Relaxed structures from a DFT study of randomly placed N vacancies in ZrN (Fm-3m); 2.9 per 100 lattice sites, or 6% of the N sites

They can include metastable forms, forms that only their symmetry keeps from distorting, and reference structures, such as a clean host or a free molecule. Many lattices were held, and may come from another functional. Learned potentials proposed many of the starting structures, and made any amorphous part.

A periodic cell (98 N and 104 Zr atoms), relaxed in PBEsol with the lattice free:
202
Lattice="6.8388 -9.1184 6.8325 -11.3927 -6.8303 0.0062 4.57 -6.8414 -11.4017" pbc="T T T"
Zr -2.275 -11.389 -9.185
N -4.541 -15.954 -9.126
Zr -4.537 -13.651 -9.108
N -2.273 -13.678 -9.115
Zr -0.004 -13.655 -9.102
N -4.545 -11.385 -9.12
N 0.011 -11.388 -9.123
Zr 2.288 -11.395 -9.126
N -2.267 -9.111 -9.113
Zr 0 -9.126 -9.108
N 2.294 -9.122 -9.119
Zr 4.574 -9.128 -9.118
Zr 2.298 -6.847 -9.117
N 4.58 -6.847 -9.113
N 0.015 -18.233 -6.851
Zr 0.024 -15.955 -6.882
Zr 6.85 -13.676 -6.851
Zr -4.614 -11.4 -6.855
N 6.843 -11.393 -6.858
Zr 2.279 -9.103 -6.85
Zr 2.286 -4.561 -6.897
Zr -2.252 -18.223 -6.832
N -2.265 -15.962 -6.837
N 2.299 -15.954 -6.846
Zr -4.538 -15.943 -6.842
N -4.547 -13.677 -6.835
Zr -2.251 -13.741 -6.836
N 0.02 -13.683 -6.843
Zr 2.273 -13.694 -6.832
N 4.565 -13.683 -6.834
N -6.838 -11.392 -6.834
Zr 0.074 -11.407 -6.846
N 2.299 -11.395 -6.844
Zr 4.566 -11.402 -6.849
N -4.546 -9.119 -6.834
N 0.015 -9.113 -6.838
N 4.56 -9.119 -6.839
Zr -2.257 -9.044 -6.848
Zr 0.019 -6.832 -6.829
N 2.287 -6.837 -6.843
Zr 4.561 -6.837 -6.837
Zr 0.015 -22.782 -4.56
Zr 2.3 -20.573 -4.555
N 0.013 -20.524 -4.569
Zr -0.05 -18.289 -4.557
N -2.276 -18.234 -4.556
Zr 4.639 -18.241 -4.552
N 6.869 -18.23 -4.567
N -4.554 -15.958 -4.554
N 4.586 -15.952 -4.566
Zr 6.845 -15.954 -4.56
N 9.12 -15.963 -4.57
Zr -2.331 -15.936 -4.562
Zr 2.349 -15.899 -4.563
Zr -4.541 -13.665 -4.557
N -2.279 -13.671 -4.563
N 2.295 -13.664 -4.572
Zr 4.568 -13.687 -4.557
N 6.853 -13.682 -4.565
Zr 9.135 -13.679 -4.57
Zr -0.007 -13.603 -4.567
N -4.541 -11.384 -4.564
N 0.004 -11.378 -4.556
Zr 2.281 -11.399 -4.555
N 4.577 -11.399 -4.558
Zr 6.86 -11.408 -4.568
N -6.822 -9.105 -4.568
Zr -4.55 -9.112 -4.553
N -2.28 -9.113 -4.563
Zr -0.008 -9.117 -4.565
N 2.292 -9.126 -4.565
Zr 4.573 -9.105 -4.557
Zr 2.279 -6.898 -4.553
N -4.541 -6.842 -4.56
Zr -2.276 -6.836 -4.561
N -0.005 -6.849 -4.562
N 4.574 -6.84 -4.577
Zr -0.06 -4.558 -4.554
Zr -6.768 -11.396 -4.539
Zr -2.266 -11.402 -4.494
Zr 2.276 -13.69 -2.357
Zr 4.546 -6.829 -2.357
Zr 0.029 -20.503 -2.295
Zr -2.254 -18.217 -2.287
N 0.013 -18.232 -2.279
N -2.273 -15.952 -2.279
N 2.297 -15.962 -2.283
Zr 4.546 -15.962 -2.29
N 6.841 -15.961 -2.276
Zr -4.563 -15.94 -2.264
N -4.543 -13.673 -2.285
Zr -2.254 -13.685 -2.302
N 0.007 -13.675 -2.283
N 4.561 -13.674 -2.288
Zr 6.841 -13.675 -2.283
N 9.127 -13.676 -2.299
N -6.832 -11.389 -2.279
Zr -4.572 -11.406 -2.267
N -2.273 -11.394 -2.269
Zr 0.026 -11.414 -2.28
N 2.294 -11.391 -2.281
Zr 4.557 -11.395 -2.27
N 6.842 -11.392 -2.282
N -9.107 -9.111 -2.274
Zr -6.842 -9.134 -2.291
N -4.556 -9.116 -2.278
Zr -2.272 -9.108 -2.287
N 0.013 -9.118 -2.282
Zr 2.292 -9.103 -2.269
N 4.559 -9.119 -2.293
N -6.839 -6.834 -2.279
Zr -4.561 -6.832 -2.291
N -2.274 -6.833 -2.281
Zr 0.019 -6.821 -2.299
N 2.276 -6.841 -2.283
Zr -2.27 -4.559 -2.278
N 0.006 -4.559 -2.277
Zr 0.022 -2.299 -2.298
Zr 2.291 -18.235 -2.233
Zr 0.034 -15.945 -2.234
Zr 2.294 -4.571 -2.212
N -2.273 -18.231 -0.004
Zr 0.004 -18.232 -0.015
N -4.542 -15.953 0.002
Zr -2.27 -15.96 -0.01
N -0.001 -15.957 0.001
Zr 2.279 -16.016 -0.011
N 4.569 -15.942 -0.006
Zr -4.495 -13.663 -0.006
N -2.272 -13.673 -0.005
Zr -0.046 -13.669 -0.008
Zr 4.639 -13.677 -0.012
N 6.856 -13.674 -0.007
N -4.547 -11.386 0.009
Zr -2.274 -11.386 -0.007
N -0.003 -11.386 -0.004
N 4.565 -11.409 -0.007
Zr 6.85 -11.397 0.005
Zr -6.831 -11.339 -0.013
Zr 2.281 -11.33 -0.003
Zr 4.565 -9.187 -0.006
Zr -9.115 -9.121 -0.011
N -6.833 -9.105 0.003
Zr -4.556 -9.125 -0.006
N -2.273 -9.108 0.007
Zr 0.006 -9.124 -0.002
N 2.282 -9.109 0
N -9.113 -6.846 0.007
Zr -6.829 -6.822 0.012
N -4.541 -6.843 0.004
Zr -2.276 -6.833 0.001
N -0.011 -6.844 -0.006
Zr 2.216 -6.837 -0.008
N -6.835 -4.56 -0.013
Zr -4.563 -4.556 0.015
N -2.276 -4.56 -0.002
Zr 0.011 -4.558 -0.006
N 2.283 -4.553 0.014
Zr -2.277 -2.284 0.008
N -0.007 -2.271 -0.002
Zr -2.27 -18.169 2.289
Zr -4.568 -15.95 2.267
N -2.275 -15.941 2.268
Zr 0.022 -15.947 2.274
N -4.55 -13.681 2.283
Zr -2.272 -13.669 2.293
N 0.003 -13.679 2.286
Zr 2.282 -13.676 2.331
N 4.553 -13.678 2.277
N -6.837 -11.381 2.285
Zr -4.568 -11.408 2.286
N -2.275 -11.396 2.271
Zr 0.02 -11.405 2.279
N 2.293 -11.386 2.278
Zr 4.565 -11.396 2.263
N 6.835 -11.385 2.273
Zr -6.832 -9.112 2.297
N -4.555 -9.107 2.276
Zr -2.279 -9.117 2.294
N 0.008 -9.116 2.279
Zr 2.29 -9.112 2.267
N 4.556 -9.118 2.282
N 2.284 -6.851 2.279
N -2.279 -6.837 2.288
Zr 0.017 -6.828 2.285
Zr 4.556 -6.836 2.336
N 0.009 -4.556 2.275
Zr 2.292 -4.581 2.273
Zr -2.281 -11.382 4.516
Zr 2.271 -11.399 4.544
Zr 4.573 -9.124 4.549
N -4.547 -15.955 4.55
Zr -2.275 -15.953 4.552
Zr -4.546 -13.654 4.562
N -2.275 -13.676 4.565
Zr -0.004 -13.652 4.557
N 2.281 -13.677 4.568
N 0 -11.385 4.555
N 4.567 -11.4 4.554
Zr -0.011 -9.126 4.562
N 2.282 -9.117 4.551
N 4.563 -6.837 4.568

A periodic cell (98 N and 104 Zr atoms), relaxed in PBEsol with the lattice free:
202
Lattice="-11.3815 0.0018 -6.822 -4.5697 9.119 9.1221 4.5671 9.118 -9.1225" pbc="T T T"
N -6.826 9.121 -13.669
Zr -4.602 9.125 -13.678
N -6.818 6.843 -11.389
Zr -4.524 6.83 -11.399
N -9.089 9.116 -11.378
Zr -6.823 9.115 -11.392
N -4.552 9.123 -11.382
N 0.02 9.118 -11.387
N -6.815 11.399 -11.4
Zr -4.539 11.399 -11.388
Zr -2.262 9.124 -11.334
Zr -9.104 11.406 -11.326
Zr -6.823 11.404 -9.18
Zr -9.165 4.561 -9.104
N -9.101 6.843 -9.102
N -4.545 6.845 -9.118
Zr -2.274 6.843 -9.116
Zr -6.821 6.902 -9.108
Zr -9.098 9.117 -9.099
N -6.825 9.122 -9.11
Zr -4.561 9.118 -9.107
N -2.273 9.119 -9.106
Zr 0.025 9.13 -9.109
N 2.301 9.116 -9.124
N -9.107 11.387 -9.102
N -4.532 11.393 -9.112
Zr -2.262 11.401 -9.12
Zr -9.088 13.611 -9.089
N -6.822 13.687 -9.123
Zr -6.841 13.746 -6.89
N -11.374 2.278 -6.825
Zr -9.091 2.277 -6.826
N -6.83 2.276 -6.829
N -9.111 4.56 -6.831
Zr -6.819 4.557 -6.766
N -4.535 4.562 -6.832
Zr -2.275 4.556 -6.832
Zr -9.094 6.837 -6.832
N -6.826 6.829 -6.826
Zr -4.562 6.837 -6.837
N -2.274 6.835 -6.829
N 2.286 6.826 -6.839
Zr 0.012 6.851 -6.827
Zr -6.832 9.048 -6.829
Zr -11.374 9.118 -6.822
N -9.112 9.118 -6.831
N -4.542 9.119 -6.835
Zr -2.267 9.116 -6.831
N 0.004 9.116 -6.837
Zr 2.281 9.059 -6.841
Zr -9.146 11.415 -6.811
Zr -4.517 11.415 -6.817
N -2.276 11.398 -6.834
Zr -0.039 11.396 -6.835
Zr -11.357 13.688 -6.836
N -9.109 13.681 -6.827
N -4.548 13.682 -6.835
Zr -2.278 13.686 -6.837
N -6.83 15.97 -6.829
Zr -9.08 15.951 -6.745
Zr -11.317 2.287 -4.552
Zr -6.82 2.345 -4.551
Zr -4.553 4.542 -4.564
Zr -9.114 4.55 -4.561
N -2.266 4.562 -4.556
Zr 0.024 4.562 -4.561
N -4.548 6.841 -4.552
Zr -2.27 6.843 -4.552
N -0.002 6.842 -4.557
Zr 2.274 6.838 -4.551
Zr -9.092 9.138 -4.56
Zr -4.569 9.142 -4.56
N -2.275 9.116 -4.558
Zr 0.023 9.123 -4.569
N -0.013 11.399 -4.555
Zr -9.139 13.665 -4.559
Zr -4.53 13.665 -4.561
N -2.269 13.682 -4.555
Zr 0.035 13.681 -4.559
N -4.545 15.959 -4.551
N -9.097 2.275 -4.545
N -4.551 2.279 -4.545
N -11.384 4.56 -4.532
N -6.836 4.571 -4.538
Zr -11.386 6.826 -4.542
N -9.108 6.844 -4.549
Zr -6.825 6.852 -4.55
N -11.379 9.111 -4.536
N -6.833 9.104 -4.539
Zr -6.833 11.328 -4.49
Zr -11.373 11.399 -4.532
N -9.113 11.396 -4.538
N -4.547 11.398 -4.549
Zr -2.286 11.396 -4.547
N -11.38 13.688 -4.548
Zr -11.377 15.966 -4.549
N -9.112 15.96 -4.532
Zr -6.832 15.967 -4.544
N -6.838 2.279 -2.27
Zr -4.566 2.271 -2.272
N -2.277 2.284 -2.283
Zr 0.012 2.271 -2.271
Zr -6.814 4.547 -2.264
Zr -11.412 4.564 -2.261
N -9.112 4.559 -2.264
N -4.544 4.559 -2.275
Zr -2.286 4.566 -2.266
N -0.01 4.554 -2.281
N -11.382 6.845 -2.274
Zr -9.117 6.832 -2.27
N -6.84 6.836 -2.266
Zr -4.556 6.84 -2.271
N -2.272 6.843 -2.273
Zr 0.008 6.836 -2.286
Zr -11.402 9.123 -2.257
N -9.112 9.12 -2.267
Zr -6.823 9.124 -2.271
N -4.552 9.121 -2.273
Zr -2.287 9.118 -2.28
N -0.002 9.124 -2.281
Zr -13.663 11.404 -2.264
N -11.385 11.394 -2.26
Zr -9.108 11.417 -2.277
N -6.838 11.393 -2.255
Zr -4.572 11.406 -2.292
N -2.277 11.396 -2.27
Zr 0.012 11.412 -2.291
N -13.662 13.679 -2.26
Zr -11.389 13.677 -2.317
N -9.119 13.678 -2.265
N -4.549 13.681 -2.268
Zr -2.284 13.676 -2.28
N -0.003 13.679 -2.282
N -6.828 15.966 -2.268
Zr -4.582 15.962 -2.299
N -2.288 15.953 -2.279
Zr -0.048 15.955 -2.279
Zr -6.836 13.685 -2.213
Zr -2.291 2.275 -0.052
N -4.57 2.282 0.001
Zr -4.534 4.548 0.018
Zr -9.138 4.55 0.031
N -6.838 4.563 0.004
N -2.268 4.561 -0.003
Zr -0.007 4.553 0.006
Zr -11.326 6.835 0.011
N -9.1 6.842 0.017
Zr -6.832 6.837 0.013
N -4.571 6.838 0.009
Zr -2.291 6.831 -0.001
N -0.002 6.839 -0.001
N -11.39 9.115 0.006
Zr -9.12 9.13 0.026
N -6.834 9.112 0.006
Zr -4.547 9.125 0.008
N -2.272 9.116 0
Zr -13.67 9.186 0.025
Zr -11.388 11.335 0.017
N -13.667 11.408 0.014
N -9.113 11.398 0.008
Zr -6.837 11.396 0.011
N -4.553 11.397 0
Zr -2.289 11.398 0.002
N -0.004 11.396 -0.005
Zr -9.059 13.679 0.017
N -6.837 13.683 0.016
Zr -4.558 13.673 0
N -2.273 13.685 0.005
N -4.56 15.957 0.004
Zr -2.281 15.97 -0.001
N -0.001 15.961 -0.001
Zr -11.403 9.116 2.225
N -4.572 4.557 2.293
Zr -2.285 4.617 2.268
Zr -9.152 6.827 2.317
N -6.844 6.847 2.285
Zr -4.545 6.827 2.292
N -2.271 6.849 2.275
Zr -15.943 9.119 2.295
N -13.682 9.124 2.295
N -9.107 9.12 2.288
Zr -6.838 9.12 2.291
N -4.571 9.117 2.287
Zr -2.293 9.13 2.283
Zr -9.137 11.406 2.297
N -6.844 11.399 2.287
Zr -4.551 11.4 2.293
N -2.271 11.397 2.278
N -4.569 13.686 2.283
Zr -2.291 13.671 2.293
Zr -2.282 6.83 4.5
N -2.286 4.561 4.56
Zr -6.843 6.842 4.566
N -4.568 6.837 4.56
Zr -9.067 9.128 4.563
N -6.829 9.118 4.572
Zr -4.547 9.108 4.566
N -2.288 9.123 4.56
Zr -6.855 11.396 4.562
N -4.565 11.396 4.569
N -4.575 9.118 6.841
Zr -6.85 9.115 6.853

A periodic cell (98 N and 104 Zr atoms), relaxed in PBEsol with the lattice free:
202
Lattice="-0.0016 -9.1104 9.1105 -4.5619 9.1296 9.1305 -13.6605 -2.2774 -2.2749" pbc="T T T"
N -13.661 -2.27 0.007
Zr -11.377 -2.278 0.003
N -9.109 -2.276 -0.003
Zr -6.837 -2.284 0.008
N -11.385 -0.002 0.006
N -6.833 -0.01 0.007
Zr -4.552 0.006 0.005
N -2.272 0 0.019
Zr -4.554 -2.282 2.232
Zr -11.397 -4.561 2.291
N -9.114 -4.562 2.277
N -13.652 -4.541 2.28
Zr -6.819 -4.545 2.285
Zr -13.678 -2.277 2.292
N -11.381 -2.273 2.282
Zr -9.092 -2.283 2.274
N -6.829 -2.272 2.277
N -2.279 -2.275 2.276
Zr -0.012 -2.27 2.295
N -13.655 0.003 2.286
Zr -11.393 0.011 2.288
N -9.118 0.001 2.28
Zr -6.813 0.008 2.305
N -4.552 0.006 2.276
Zr -2.302 0.007 2.308
Zr -13.673 2.293 2.297
N -6.835 2.264 2.285
N -6.839 -4.559 4.542
Zr -11.332 -6.831 4.559
N -9.098 -6.838 4.559
Zr -6.825 -6.827 4.561
Zr -9.109 -4.555 4.566
Zr -4.551 -4.623 4.556
Zr -13.671 -4.491 4.564
N -11.383 -4.547 4.558
N -2.276 -4.545 4.555
N -13.661 -2.258 4.575
Zr -11.385 -2.278 4.562
N -9.117 -2.267 4.559
Zr -6.889 -2.286 4.565
Zr -2.21 -2.286 4.576
Zr -13.68 0.017 4.571
N -11.386 0.004 4.568
Zr -9.099 0.003 4.558
N -6.833 0.001 4.565
Zr -4.557 0.008 4.558
N -2.287 0.006 4.56
Zr -15.95 2.28 4.561
N -13.664 2.292 4.566
Zr -11.391 2.282 4.57
N -9.118 2.283 4.566
Zr -6.885 2.291 4.561
Zr -2.223 2.3 4.565
N -15.948 4.576 4.578
Zr -13.669 4.564 4.574
N -11.386 4.566 4.575
N -6.84 4.56 4.578
Zr -13.661 -11.37 6.827
N -13.668 -9.108 6.837
Zr -11.393 -9.098 6.829
N -9.105 -9.107 6.834
N -11.382 -6.832 6.839
Zr -9.118 -6.82 6.848
N -6.838 -6.838 6.834
Zr -4.545 -6.829 6.833
N -2.275 -6.823 6.848
Zr -11.391 -4.561 6.83
N -9.111 -4.552 6.839
N -4.562 -4.563 6.849
N -13.673 -4.541 6.849
Zr -6.814 -4.549 6.761
Zr -2.358 -4.548 6.822
Zr -13.666 -2.277 6.845
N -11.386 -2.273 6.837
N -6.835 -2.265 6.83
N -2.288 -2.269 6.844
Zr -15.935 0.017 6.839
Zr -11.401 0.014 6.847
N -9.116 0.01 6.845
Zr -6.813 0.003 6.821
N -4.552 0.01 6.849
Zr -2.302 0.003 6.816
Zr -13.664 2.292 6.84
Zr -9.106 2.286 6.843
N -6.84 2.287 6.847
N -2.29 2.282 6.848
N -13.672 4.569 6.848
Zr -6.822 4.562 6.832
Zr -13.658 -6.828 6.897
Zr -9.099 -2.281 6.853
Zr -4.562 -2.288 6.906
N -13.669 0.005 6.855
N -15.951 2.293 6.85
N -11.381 2.293 6.85
Zr -4.561 2.299 6.897
Zr -15.933 4.569 6.852
Zr -11.406 4.57 6.851
N -9.114 4.565 6.851
N -4.553 4.58 6.856
N -11.389 6.848 6.852
N -6.837 6.841 6.867
N -15.947 6.854 6.859
Zr -6.842 -2.214 9.049
Zr -13.668 -9.1 9.111
Zr -9.111 -9.1 9.11
Zr -6.834 -6.894 9.113
N -13.672 -6.824 9.132
Zr -11.377 -6.829 9.11
N -9.109 -6.83 9.116
N -4.551 -6.838 9.105
Zr -2.276 -6.819 9.111
Zr -13.659 -4.551 9.113
N -11.392 -4.546 9.119
Zr -9.161 -4.543 9.121
Zr -4.511 -4.54 9.132
N -2.28 -4.549 9.115
Zr -15.962 -2.257 9.131
N -13.666 -2.267 9.122
Zr -11.373 -2.264 9.12
N -9.111 -2.27 9.12
N -4.556 -2.261 9.119
Zr -2.284 -2.273 9.103
N -15.948 0.019 9.128
Zr -13.671 0.016 9.132
N -11.386 0.018 9.12
Zr -9.095 -0.011 9.14
N -6.839 0.022 9.106
Zr -4.574 -0.005 9.132
N -2.285 0.011 9.113
Zr -15.933 2.294 9.142
N -13.663 2.288 9.123
Zr -11.399 2.293 9.125
N -9.124 2.288 9.126
Zr -6.838 2.286 9.121
N -4.549 2.287 9.135
N -15.95 4.574 9.134
Zr -13.663 4.569 9.129
N -11.382 4.57 9.134
Zr -9.112 4.578 9.139
N -6.84 4.568 9.128
Zr -4.566 4.571 9.121
Zr -6.836 6.849 9.128
N -9.121 6.856 9.122
N -4.551 6.857 9.133
Zr -4.571 -6.804 11.331
N -11.385 -6.826 11.395
Zr -9.088 -6.814 11.388
N -2.279 -6.826 11.388
Zr -15.956 -4.556 11.407
Zr -2.311 -4.556 11.409
N -13.666 -4.537 11.398
Zr -11.372 -4.545 11.404
N -9.106 -4.549 11.395
N -4.559 -4.54 11.395
N -15.942 -2.263 11.407
Zr -13.672 -2.256 11.408
N -11.394 -2.269 11.403
Zr -9.146 -2.27 11.402
Zr -4.531 -2.272 11.397
N -2.281 -2.265 11.393
Zr -15.961 0.029 11.417
N -13.665 0.014 11.404
Zr -11.366 0.005 11.398
N -9.11 0.016 11.398
N -4.563 0.014 11.402
Zr -6.839 0.077 11.357
N -15.944 2.301 11.411
Zr -13.678 2.289 11.406
N -11.39 2.295 11.404
Zr -9.099 2.283 11.414
N -6.832 2.312 11.397
Zr -4.574 2.278 11.428
N -9.117 4.563 11.402
Zr -6.851 4.579 11.428
N -4.559 4.576 11.397
Zr -6.822 -4.624 11.458
Zr -4.562 4.572 13.635
Zr -9.098 -4.53 13.659
Zr -4.57 -4.466 13.666
N -2.287 -4.544 13.676
N -13.657 -2.271 13.682
Zr -11.369 -2.267 13.678
N -9.117 -2.265 13.686
Zr -6.843 -2.32 13.744
N -4.561 -2.255 13.678
Zr -15.956 -2.246 13.687
N -15.946 0.023 13.69
Zr -13.686 0.015 13.685
N -11.396 0.017 13.681
Zr -9.15 0.005 13.669
Zr -4.513 0.018 13.679
N -9.119 2.287 13.691
N -4.561 2.291 13.679
Zr -6.828 2.374 13.704
Zr -9.103 -2.258 15.943
Zr -4.574 -2.261 15.941
Zr -4.567 2.23 15.95
Zr -13.675 -2.26 15.958
Zr -11.381 0.016 15.957
N -9.118 0.018 15.961
Zr -6.845 0.034 16.02
N -4.565 0.004 15.964
